Relaxed structures from a DFT study of an O vacancy near the interface of SiO2 on the polar faces of 4H-SiC

They can include metastable forms and reference structures, such as a clean host or a free molecule. Learned potentials proposed many of the starting structures, and made any amorphous part.

A periodic cell (C91H8O62Si120, charge +1, net moment 1 μB), relaxed in r2SCAN:
281
Lattice="11.0972 0 0 -0.4268 11.089 0 -0.8096 0.6209 25.9901" pbc="T T T"
C 4.056 4.638 0.513
C 3.17 7.629 0.636
C 7.951 1.042 0.739
C 4.916 1.641 0.667
C 0.967 5.301 0.728
C 6.156 6.865 0.705
C 8.277 9.021 0.723
C 10.845 0.112 0.771
C 1.879 2.384 0.764
C 10.006 3.052 0.784
C 7.026 3.89 0.779
C 9.178 6.064 0.819
C 0.18 8.289 0.806
C 5.296 9.819 0.79
C 2.31 10.559 0.762
Si 3.614 2.905 1.248
Si 2.748 5.856 1.173
Si 5.735 5.132 1.299
Si 4.875 8.088 1.341
Si 1.892 8.819 1.348
Si 7.028 10.321 1.274
Si 1.454 0.663 1.383
Si 6.589 2.177 1.353
Si 0.598 3.58 1.385
Si 8.731 4.316 1.393
Si -0.23 6.585 1.435
Si 7.851 7.317 1.364
Si 9.983 9.498 1.387
Si 4.025 11.043 1.37
Si 9.626 1.365 1.497
C 2.747 5.845 3.127
C 6.59 2.153 3.238
C 3.614 2.902 3.17
C 5.726 5.113 3.198
C 7.873 7.318 3.242
C 4.877 8.073 3.222
C 1.902 8.807 3.235
C 7.031 10.313 3.194
C 4.03 11.038 3.246
C 1.465 0.67 3.262
C 9.598 1.389 3.331
C 0.614 3.611 3.263
C 8.732 4.356 3.265
C -0.225 6.573 3.289
C 9.999 9.522 3.265
Si 5.306 3.389 3.844
Si 2.335 4.129 3.823
Si 4.446 6.342 3.824
Si 6.59 8.572 3.839
Si 6.168 0.43 3.862
Si 3.181 1.181 3.859
Si 0.206 1.897 3.92
Si 8.295 2.634 3.891
Si 10.441 4.845 3.892
Si 7.436 5.594 3.858
Si 1.494 7.074 3.851
Si 9.581 7.805 3.89
Si 3.604 9.308 3.867
Si 0.617 10.028 3.882
Si 8.724 10.752 3.899
C 5.312 3.382 5.744
C 2.341 4.129 5.735
C 7.442 5.598 5.749
C 4.454 6.345 5.729
C 1.493 7.076 5.747
C 6.591 8.568 5.738
C 6.17 0.419 5.755
C 3.183 1.176 5.761
C 0.199 1.9 5.796
C 8.296 2.634 5.772
C 10.442 4.853 5.772
C 9.586 7.81 5.772
C 3.607 9.306 5.761
C 0.621 10.033 5.777
C 8.725 10.758 5.78
Si 1.48 0.672 6.402
Si 9.578 1.399 6.387
Si 6.586 2.14 6.377
Si 3.612 2.896 6.384
Si 0.639 3.632 6.38
Si 8.728 4.364 6.374
Si 5.73 5.112 6.359
Si 2.762 5.847 6.379
Si -0.216 6.582 6.371
Si 7.867 7.33 6.363
Si 4.885 8.069 6.368
Si 1.907 8.801 6.387
Si 10.011 9.535 6.399
Si 7.017 10.281 6.394
Si 4.037 11.03 6.388
C 5.731 5.114 8.244
C -0.21 6.588 8.25
C 7.868 7.338 8.241
C 1.48 0.676 8.294
C 9.578 1.397 8.263
C 6.584 2.132 8.262
C 3.615 2.892 8.286
C 0.645 3.634 8.261
C 8.733 4.362 8.255
C 2.761 5.847 8.278
C 4.891 8.068 8.265
C 1.908 8.803 8.28
C 10.013 9.541 8.287
C 7.019 10.286 8.287
C 4.036 11.027 8.287
Si 6.996 3.862 8.84
Si 9.167 6.119 8.829
Si 7.875 0.923 8.916
Si 4.886 1.66 8.934
Si 1.912 2.408 8.921
Si 10.042 3.112 8.853
Si 4.037 4.616 8.912
Si 1.056 5.353 8.907
Si 6.171 6.833 8.88
Si 3.19 7.572 8.909
Si 0.201 8.307 8.902
Si 8.299 9.052 8.905
Si 5.313 9.791 8.913
Si 2.333 10.529 8.911
Si -0.663 11.272 8.908
C 10.055 3.101 10.719
C 6.99 3.85 10.698
C 9.17 6.124 10.682
C 7.879 0.928 10.833
C 1.911 2.418 10.832
C 4.044 4.62 10.822
C 1.057 5.352 10.82
C 6.179 6.829 10.776
C 3.198 7.577 10.816
C 0.198 8.303 10.799
C 8.3 9.053 10.808
C 5.316 9.792 10.818
C 2.329 10.533 10.804
C -0.666 11.281 10.805
C 4.884 1.661 10.868
Si 8.737 4.36 11.11
Si 1.474 0.684 11.405
Si 5.778 5.097 11.387
Si 2.769 5.854 11.446
Si -0.25 6.568 11.401
Si 7.89 7.303 11.387
Si 4.917 8.06 11.432
Si 1.903 8.807 11.416
Si 10.019 9.55 11.404
Si 7.021 10.287 11.446
Si 9.587 1.431 11.452
Si 6.608 2.167 11.458
Si 3.604 2.915 11.491
Si 0.61 3.634 11.454
Si 4.028 11.007 11.46
C 8.743 4.344 12.837
C 1.476 0.69 13.27
C 5.822 5.084 13.277
C -0.272 6.541 13.311
C 7.914 7.274 13.286
C 1.893 8.809 13.304
C 10.026 9.566 13.283
C 9.581 1.456 13.439
C 6.619 2.175 13.416
C 0.572 3.644 13.418
C 2.79 5.872 13.354
C 4.946 8.05 13.352
C 7.019 10.288 13.351
C 4.024 10.989 13.383
C 3.585 2.937 13.459
Si 7.643 5.446 13.807
Si 3.17 1.164 13.928
Si 8.359 2.886 13.893
Si 10.2 4.804 13.863
Si 4.559 6.311 13.895
Si 1.434 7.084 13.903
Si 9.607 7.818 13.855
Si 0.63 10.056 13.893
Si 8.733 10.778 13.947
Si 6.155 0.427 13.976
Si 0.216 1.897 13.972
Si 5.345 3.421 13.966
Si 2.252 4.219 14.049
Si 6.671 8.521 13.952
Si 3.603 9.209 13.966
C 8.724 4.414 15.164
H 1.299 7.168 15.354
O 4.775 6.199 15.54
O 9.545 7.938 15.49
O 5.932 0.412 15.622
O 2.968 1.073 15.572
O 0.394 1.705 15.649
O 5.477 3.633 15.611
O 6.98 8.544 15.595
O 3.548 8.861 15.581
O 0.696 10.248 15.553
O 8.719 10.503 15.584
O 2.012 4.552 15.676
Si 8.478 8.982 16.136
Si 1.514 0.621 16.16
H 8.708 4.461 16.25
Si 5.189 4.954 16.5
H 10.108 1.667 16.98
Si 3.338 8.21 17.04
Si 2.415 5.207 17.112
Si 6.063 0.529 17.194
O 2.455 6.847 17.169
O 3.896 4.644 17.424
O 7.022 1.745 17.581
O 6.298 5.329 17.616
O 8.728 8.894 17.709
O 1.753 0.579 17.779
O 9.667 1.344 17.776
O 4.724 7.955 17.836
O 6.085 10.224 17.839
O 2.676 9.46 17.864
O 4.499 0.909 18.003
O 1.548 4.603 18.343
Si 8.397 2.069 18.426
Si 2.586 10.929 18.446
O 8.646 3.675 18.508
O 8.964 6.387 18.696
Si 5.669 8.915 18.72
Si 8.489 7.916 18.966
O 5.543 3.39 19.149
Si 5.886 4.991 19.18
O 6.888 8.012 19.232
Si 4.57 2.166 19.285
O 3.037 2.604 19.387
Si 8.679 4.987 19.475
Si 1.9 3.74 19.68
H 4.795 5.782 19.733
O 8.12 1.388 19.859
O 4.916 9.543 19.998
O 7.195 5.139 20.114
O 2.724 10.881 20.058
O 0.553 2.996 20.171
O 9.271 8.502 20.235
O 5.187 1.216 20.418
O 9.764 4.776 20.637
Si 4.238 10.792 20.748
O 2.448 4.679 20.897
Si 10.074 9.736 20.93
Si -0.494 3.556 21.297
Si 8.624 1.145 21.371
O 9.008 10.84 21.478
O 9.606 2.381 21.73
O 1.035 6.704 21.767
Si 1.646 5.262 22.198
O -0.215 9.053 22.164
O 7.318 1.061 22.328
O 4.608 10.639 22.29
O 0.421 4.203 22.483
Si 0.194 7.634 22.799
O 9.958 6.79 23.21
Si 5.643 11.558 23.182
O 2.524 5.521 23.524
O 5.164 1.557 23.889
O 8.827 4.454 24.093
O 1.154 7.89 24.08
O 4.089 3.706 24.229
O 9.746 2.024 24.323
O 5.072 5.998 24.315
O 3.939 8.198 24.275
O 6.671 8.258 24.279
O 2.371 10.119 24.328
O -0.012 11.239 24.334
O 2.586 1.597 24.382
O 8.715 10.361 24.355
O 6.183 10.674 24.391
Si 9.576 5.872 24.482
Si 3.673 5.185 24.625
Si 4.029 2.223 24.792
Si 5.319 7.519 24.83
Si 2.444 8.567 24.783
Si 7.332 9.656 24.872
Si 1.484 11.319 24.913
Si 9.626 11.623 24.903
Si 8.786 3.122 25.051
O 7.427 2.149 25.328
O -0.105 5.661 25.288
O 8.53 6.759 25.357
H 0.99 3.017 25.659
H 6.249 4.499 25.675
H -0.65 8.868 25.7
H 4.446 10.448 25.689

A periodic cell (C91H8O62Si120, charge +1, net moment 1 μB), relaxed in r2SCAN:
281
Lattice="11.0972 0 0 -0.4268 11.089 0 -0.8096 0.6209 25.9901" pbc="T T T"
C 4.068 4.643 0.5
C 4.935 1.641 0.642
C 3.181 7.636 0.626
C 7.965 1.051 0.725
C 0.981 5.311 0.72
C 6.167 6.871 0.696
C 8.285 9.035 0.698
C 10.855 0.119 0.754
C 1.891 2.39 0.752
C 10.02 3.061 0.772
C 7.038 3.898 0.77
C 9.19 6.075 0.807
C 0.19 8.296 0.797
C 5.309 9.824 0.779
C 2.321 10.568 0.751
Si 3.629 2.906 1.233
Si 2.762 5.861 1.168
Si 6.601 2.183 1.343
Si 5.745 5.137 1.292
Si 4.888 8.094 1.335
Si 1.901 8.826 1.341
Si 7.039 10.33 1.267
Si 1.464 0.67 1.376
Si 0.612 3.587 1.376
Si 8.742 4.325 1.384
Si -0.219 6.592 1.431
Si 7.861 7.328 1.351
Si 9.991 9.506 1.376
Si 4.038 11.049 1.359
Si 9.636 1.374 1.486
C 2.756 5.849 3.12
C 6.598 2.156 3.229
C 3.624 2.904 3.158
C 5.733 5.117 3.19
C 7.881 7.325 3.23
C 4.884 8.078 3.215
C 1.91 8.811 3.227
C 7.039 10.318 3.186
C 4.038 11.042 3.236
C 1.472 0.674 3.254
C 9.606 1.394 3.321
C 0.623 3.616 3.254
C 8.74 4.362 3.256
C -0.217 6.577 3.283
C 10.005 9.527 3.254
Si 5.314 3.392 3.839
Si 2.344 4.131 3.817
Si 4.453 6.346 3.821
Si 1.501 7.077 3.848
Si 6.597 8.577 3.835
Si 6.175 0.434 3.857
Si 3.188 1.184 3.853
Si 0.214 1.902 3.915
Si 8.302 2.638 3.885
Si 10.449 4.849 3.887
Si 7.443 5.599 3.851
Si 9.586 7.81 3.886
Si 3.611 9.312 3.863
Si 0.623 10.032 3.877
Si 8.73 10.757 3.894
C 5.315 3.384 5.74
C 2.345 4.129 5.73
C 7.445 5.599 5.743
C 4.456 6.347 5.726
C 1.496 7.077 5.745
C 6.593 8.569 5.734
C 6.172 0.421 5.75
C 3.186 1.177 5.756
C 0.203 1.901 5.79
C 8.299 2.636 5.766
C 10.445 4.853 5.767
C 9.588 7.811 5.768
C 3.61 9.308 5.757
C 0.624 10.034 5.772
C 8.727 10.759 5.775
Si 1.484 0.673 6.401
Si 9.581 1.4 6.384
Si 6.588 2.142 6.375
Si 3.615 2.897 6.384
Si 0.642 3.632 6.38
Si 8.73 4.365 6.371
Si 5.732 5.114 6.36
Si 2.765 5.848 6.38
Si -0.214 6.582 6.37
Si 7.867 7.331 6.362
Si 4.887 8.071 6.37
Si 1.91 8.802 6.388
Si 10.013 9.536 6.397
Si 7.018 10.282 6.393
Si 4.039 11.03 6.388
C 5.728 5.115 8.245
C -0.211 6.585 8.249
C 7.863 7.336 8.24
C 1.48 0.674 8.293
C 9.578 1.396 8.259
C 6.582 2.131 8.261
C 3.614 2.889 8.287
C 0.646 3.632 8.26
C 8.732 4.362 8.251
C 2.76 5.845 8.281
C 4.888 8.067 8.267
C 1.908 8.801 8.281
C 10.012 9.539 8.284
C 7.015 10.284 8.287
C 4.035 11.025 8.288
Si 6.993 3.862 8.84
Si 9.163 6.118 8.83
Si 7.874 0.922 8.915
Si 4.883 1.656 8.939
Si 1.91 2.404 8.926
Si 10.04 3.111 8.852
Si 4.034 4.611 8.92
Si 1.054 5.35 8.912
Si 6.165 6.834 8.89
Si 3.189 7.569 8.917
Si 0.199 8.305 8.903
Si 8.297 9.05 8.904
Si 5.309 9.788 8.922
Si 2.332 10.527 8.918
Si -0.663 11.27 8.909
C 10.05 3.099 10.716
C 6.984 3.851 10.695
C 9.161 6.122 10.682
C 7.876 0.925 10.829
C 1.906 2.41 10.839
C 4.037 4.61 10.832
C 1.051 5.345 10.826
C 6.165 6.831 10.791
C 3.191 7.569 10.827
C 0.192 8.298 10.797
C 8.293 9.048 10.802
C 5.307 9.786 10.831
C 2.325 10.527 10.812
C -0.669 11.277 10.806
C 4.879 1.653 10.874
Si 8.731 4.358 11.111
Si 1.47 0.676 11.419
Si 5.77 5.094 11.397
Si -0.258 6.563 11.403
Si 7.88 7.301 11.394
Si 1.895 8.8 11.424
Si 10.011 9.545 11.4
Si 7.018 10.282 11.443
Si 9.585 1.429 11.452
Si 6.604 2.166 11.455
Si 3.599 2.901 11.506
Si 0.602 3.624 11.46
Si 2.763 5.845 11.46
Si 4.9 8.06 11.464
Si 4.02 11.001 11.484
C 8.736 4.341 12.837
C 1.471 0.675 13.287
C 5.812 5.08 13.285
C -0.287 6.535 13.312
C 7.897 7.272 13.296
C 1.877 8.795 13.306
C 10.011 9.559 13.274
C 7.016 10.281 13.337
C 9.578 1.456 13.434
C 6.617 2.176 13.396
C 0.561 3.626 13.422
C 2.78 5.857 13.372
C 4.917 8.052 13.413
C 4.015 10.982 13.416
C 3.579 2.916 13.482
Si 7.633 5.439 13.811
Si 8.351 2.881 13.891
Si 10.192 4.795 13.864
Si 4.55 6.295 13.932
Si 1.418 7.07 13.908
Si 9.592 7.814 13.856
Si 0.611 10.037 13.891
Si 8.725 10.784 13.929
Si 6.166 0.429 13.973
Si 3.157 1.144 13.983
Si 0.213 1.877 13.994
Si 5.346 3.41 13.973
Si 2.244 4.193 14.048
Si 6.657 8.528 13.966
Si 3.56 9.216 14.027
C 8.717 4.407 15.163
H 1.265 7.147 15.358
O 9.533 7.955 15.492
O 6.049 0.431 15.598
O 2.934 1.013 15.63
O 5.509 3.616 15.613
O 4.775 6.159 15.573
O 6.977 8.574 15.609
O 0.654 10.191 15.552
O 8.73 10.536 15.569
O 0.398 1.652 15.672
O 1.99 4.474 15.673
O 3.348 8.938 15.659
Si 8.477 9.023 16.117
Si 1.492 0.535 16.208
H 8.697 4.449 16.249
Si 5.18 4.905 16.532
H 10.36 1.72 17.087
Si 2.398 5.116 17.105
O 2.46 6.738 17.123
Si 3.15 8.199 17.087
Si 6.202 0.759 17.152
O 7.412 1.812 17.335
O 3.876 4.55 17.43
O 6.262 5.275 17.675
O 8.743 8.984 17.694
O 4.854 1.44 17.766
O 4.606 8.149 17.775
O 1.143 11.469 17.85
O 6.075 10.428 17.9
O 9.985 1.512 17.957
O 2.181 9.095 18.082
O 1.484 4.586 18.332
Si 8.586 2.163 18.386
O 8.726 3.78 18.536
O 8.92 6.498 18.707
Si 5.575 9.086 18.654
Si 8.39 8.008 18.913
Si 1.598 10.329 18.895
Si 4.52 2.218 19.152
O 6.801 8.15 19.153
O 2.95 2.583 19.27
Si 5.859 5.03 19.266
O 5.461 3.474 19.439
Si 8.682 5.087 19.493
Si 1.859 3.706 19.654
H 4.815 5.934 19.739
O 8.145 1.454 19.781
O 4.739 9.551 19.947
O 7.209 5.227 20.145
O 0.497 3.013 20.201
O 9.18 8.627 20.198
O 2.418 10.667 20.243
O 4.895 1.158 20.312
O 9.792 4.913 20.648
Si 4.028 10.761 20.713
O 2.434 4.644 20.874
Si 10.032 9.716 20.957
Si 8.628 1.236 21.294
Si -0.53 3.646 21.301
O 9.263 11.046 21.337
O 9.49 2.528 21.729
O 1.074 6.71 21.743
O -0.144 9.057 22.069
O 7.332 0.938 22.212
Si 1.671 5.252 22.176
O 4.533 10.641 22.237
O 0.407 4.248 22.496
Si 0.241 7.626 22.779
Si 5.614 11.524 23.094
O 9.979 6.84 23.199
O 2.545 5.522 23.503
O 5.198 1.571 23.824
O 1.176 7.927 24.05
O 8.857 4.474 24.081
O 4.116 3.711 24.216
O 9.764 2.037 24.302
O 5.087 6.004 24.303
O 3.957 8.207 24.264
O 6.689 8.259 24.267
O 2.39 10.132 24.323
O 8.716 10.381 24.313
O 6.172 10.664 24.318
O 0.001 11.242 24.319
O 2.613 1.599 24.361
Si 9.598 5.896 24.47
Si 3.691 5.186 24.612
Si 4.066 2.219 24.756
Si 5.335 7.523 24.822
Si 2.47 8.584 24.78
Si 7.328 9.675 24.844
Si 1.499 11.332 24.904
Si 9.637 11.635 24.887
Si 8.805 3.136 25.038
O 7.448 2.155 25.312
O -0.081 5.693 25.272
O 8.549 6.774 25.344
H 1.001 3.022 25.647
H 6.26 4.506 25.665
H -0.641 8.872 25.691
H 4.465 10.454 25.677

A periodic cell (C91H8O62Si120), relaxed in r2SCAN:
281
Lattice="11.0972 0 0 -0.4268 11.089 0 -0.8096 0.6209 25.9901" pbc="T T T"
C 4.065 4.645 0.495
C 4.946 1.642 0.63
C 3.173 7.638 0.613
C 7.968 1.06 0.723
C 1.89 2.394 0.749
C 0.978 5.319 0.716
C 6.161 6.875 0.692
C 8.282 9.042 0.693
C 2.323 10.577 0.747
C 10.855 0.126 0.755
C 10.019 3.07 0.776
C 7.036 3.904 0.77
C 9.19 6.085 0.799
C 0.187 8.303 0.794
C 5.307 9.827 0.776
Si 3.633 2.906 1.219
Si 2.758 5.865 1.161
Si 6.602 2.188 1.34
Si 5.74 5.142 1.287
Si 7.857 7.335 1.343
Si 4.879 8.097 1.324
Si 1.899 8.832 1.331
Si 7.037 10.336 1.259
Si 1.463 0.674 1.372
Si 0.611 3.595 1.372
Si 8.742 4.334 1.378
Si -0.221 6.6 1.428
Si 9.987 9.514 1.369
Si 4.039 11.055 1.353
Si 9.638 1.381 1.483
C 2.749 5.853 3.119
C 6.593 2.162 3.229
C 3.619 2.906 3.153
C 5.726 5.122 3.189
C 7.873 7.33 3.227
C 4.875 8.082 3.211
C 1.903 8.816 3.224
C 7.032 10.323 3.184
C 4.033 11.046 3.235
C 1.467 0.679 3.254
C 9.6 1.399 3.321
C 0.618 3.621 3.254
C 8.734 4.369 3.254
C -0.223 6.583 3.283
C 9.998 9.532 3.253
Si 5.306 3.396 3.837
Si 2.339 4.135 3.815
Si 7.434 5.604 3.849
Si 4.445 6.351 3.819
Si 1.494 7.082 3.846
Si 6.588 8.581 3.831
Si 6.168 0.439 3.856
Si 3.182 1.188 3.852
Si 0.207 1.906 3.914
Si 8.296 2.643 3.884
Si 10.442 4.854 3.886
Si 9.579 7.814 3.884
Si 3.603 9.317 3.86
Si 0.616 10.036 3.875
Si 8.723 10.762 3.892
C 5.303 3.388 5.742
C 2.335 4.132 5.732
C 7.432 5.603 5.744
C 4.445 6.351 5.727
C 1.485 7.081 5.746
C 6.58 8.573 5.734
C 6.16 0.425 5.752
C 3.175 1.18 5.758
C 0.192 1.905 5.792
C 8.288 2.639 5.767
C 10.434 4.856 5.768
C 9.575 7.815 5.769
C 3.598 9.312 5.758
C 0.613 10.037 5.773
C 8.715 10.763 5.776
Si 1.472 0.676 6.405
Si 9.569 1.403 6.387
Si 6.575 2.145 6.378
Si 3.603 2.899 6.388
Si 0.63 3.635 6.382
Si 8.717 4.368 6.373
Si 5.719 5.118 6.362
Si 2.753 5.851 6.384
Si -0.226 6.585 6.373
Si 7.854 7.334 6.364
Si 4.874 8.074 6.372
Si 1.898 8.806 6.391
Si 10 9.539 6.399
Si 7.004 10.285 6.396
Si 4.027 11.034 6.392
C 5.71 5.117 8.249
C 7.845 7.338 8.242
C 1.464 0.676 8.298
C 9.561 1.398 8.262
C 6.564 2.133 8.265
C 3.597 2.891 8.292
C 0.629 3.633 8.264
C 8.715 4.364 8.253
C 2.744 5.847 8.286
C -0.228 6.588 8.252
C 4.869 8.071 8.271
C 1.891 8.804 8.285
C 9.995 9.542 8.286
C 6.997 10.286 8.29
C 4.018 11.027 8.293
Si 6.975 3.864 8.846
Si 9.145 6.12 8.834
Si 7.857 0.924 8.922
Si 1.893 2.406 8.936
Si 10.022 3.113 8.858
Si 4.016 4.612 8.929
Si 1.036 5.351 8.919
Si 6.145 6.837 8.897
Si 3.171 7.572 8.925
Si 0.182 8.307 8.909
Si 8.278 9.052 8.909
Si 5.289 9.79 8.931
Si 2.314 10.529 8.928
Si -0.68 11.273 8.916
Si 4.865 1.657 8.95
C 10.028 3.1 10.722
C 6.96 3.852 10.7
C 9.138 6.123 10.685
C 7.854 0.927 10.835
C 1.884 2.41 10.848
C 4.013 4.609 10.841
C 1.028 5.344 10.832
C 6.138 6.834 10.797
C 3.167 7.57 10.835
C 0.171 8.299 10.803
C 8.27 9.049 10.804
C 5.281 9.788 10.84
C 2.303 10.527 10.821
C -0.69 11.279 10.81
C 4.855 1.652 10.886
Si 8.708 4.358 11.118
Si 1.448 0.677 11.434
Si 5.745 5.095 11.407
Si -0.281 6.564 11.411
Si 7.855 7.302 11.398
Si 1.873 8.802 11.441
Si 9.988 9.546 11.406
Si 6.993 10.284 11.45
Si 9.563 1.431 11.464
Si 6.581 2.167 11.468
Si 3.575 2.899 11.526
Si 0.579 3.623 11.475
Si 2.739 5.845 11.472
Si 4.871 8.064 11.482
Si 3.993 11.001 11.506
C 8.71 4.34 12.843
C 1.444 0.672 13.297
C 5.784 5.08 13.291
C -0.314 6.534 13.314
C 7.867 7.272 13.294
C 1.848 8.796 13.322
C 9.982 9.558 13.274
C 6.986 10.282 13.337
C 9.554 1.455 13.443
C 6.589 2.177 13.405
C 0.534 3.622 13.435
C 2.753 5.858 13.38
C 4.88 8.056 13.432
C 3.983 10.981 13.438
C 3.549 2.913 13.504
Si 7.605 5.439 13.817
Si 8.325 2.881 13.901
Si 10.165 4.794 13.873
Si 4.523 6.298 13.948
Si 1.39 7.071 13.921
Si 9.563 7.815 13.855
Si 0.579 10.038 13.91
Si 8.695 10.781 13.933
Si 6.137 0.428 13.988
Si 3.12 1.137 14.023
Si 0.193 1.867 14.024
Si 5.317 3.412 13.99
Si 6.625 8.528 13.97
Si 2.214 4.197 14.07
Si 3.519 9.217 14.083
C 8.689 4.411 15.169
H 1.231 7.141 15.369
O 9.497 7.948 15.486
O 6.029 0.428 15.607
O 5.484 3.625 15.623
O 4.759 6.161 15.579
O 6.942 8.569 15.604
O 0.606 10.182 15.561
O 8.694 10.529 15.565
O 2.886 0.987 15.66
O 0.379 1.635 15.689
O 1.948 4.497 15.684
O 3.276 8.96 15.711
Si 8.441 9.015 16.12
Si 1.453 0.499 16.288
H 8.668 4.453 16.255
Si 5.146 4.911 16.549
H 10.352 1.766 17.077
Si 2.359 5.147 17.121
O 2.421 6.762 17.132
Si 6.183 0.759 17.167
Si 3.039 8.266 17.185
O 7.397 1.812 17.322
O 3.834 4.564 17.428
O 6.224 5.277 17.692
O 8.706 8.977 17.68
O 4.84 1.458 17.76
O 4.527 8.198 17.826
O 9.969 1.555 17.941
O 6.049 10.432 17.91
O 1.054 11.405 17.901
O 2.026 9.078 18.177
O 1.448 4.606 18.345
Si 8.563 2.174 18.382
O 8.676 3.794 18.534
O 8.871 6.496 18.729
Si 5.549 9.098 18.691
Si 8.402 8.035 18.948
Si 1.294 10.249 19.081
Si 4.475 2.208 19.152
O 2.905 2.582 19.235
O 6.798 8.176 19.172
Si 5.818 5.028 19.285
O 5.402 3.478 19.448
Si 8.638 5.088 19.511
Si 1.826 3.699 19.649
H 4.778 5.941 19.748
O 8.135 1.452 19.767
O 4.74 9.567 19.992
O 9.292 8.655 20.129
O 0.462 3.012 20.191
O 7.163 5.215 20.168
O 4.841 1.159 20.315
O 2.37 10.639 20.282
Si -0.737 9.779 20.623
O 9.737 4.88 20.674
Si 3.953 10.759 20.717
O 2.416 4.608 20.885
O 9.432 11.04 21.134
Si 8.722 1.125 21.232
Si -0.564 3.614 21.306
O 9.49 2.469 21.736
O 1.068 6.682 21.728
O -0.064 9.071 21.943
O 7.413 0.803 22.171
Si 1.641 5.231 22.175
O 4.504 10.664 22.242
O 0.379 4.226 22.499
Si 0.24 7.68 22.699
Si 5.647 11.508 23.045
O 9.99 6.878 23.186
O 2.527 5.492 23.505
O 5.265 1.597 23.784
O 1.173 7.939 24.005
O 8.86 4.504 24.09
O 4.146 3.714 24.22
O 2.656 1.594 24.346
O 9.779 2.064 24.317
O 5.079 6.011 24.299
O 3.951 8.209 24.26
O 6.688 8.261 24.272
O 2.396 10.137 24.329
O 8.717 10.402 24.322
O 6.163 10.666 24.314
O 0.01 11.271 24.322
Si 9.615 5.932 24.447
Si 3.687 5.183 24.6
Si 4.116 2.21 24.724
Si 5.329 7.531 24.813
Si 2.453 8.581 24.752
Si 7.328 9.686 24.83
Si 1.512 11.344 24.894
Si 9.641 11.653 24.88
Si 8.81 3.159 25.035
O 7.456 2.171 25.314
O -0.077 5.702 25.27
O 8.569 6.803 25.342
H 0.996 3.025 25.643
H 6.255 4.511 25.665
H -0.645 8.874 25.689
H 4.463 10.457 25.673
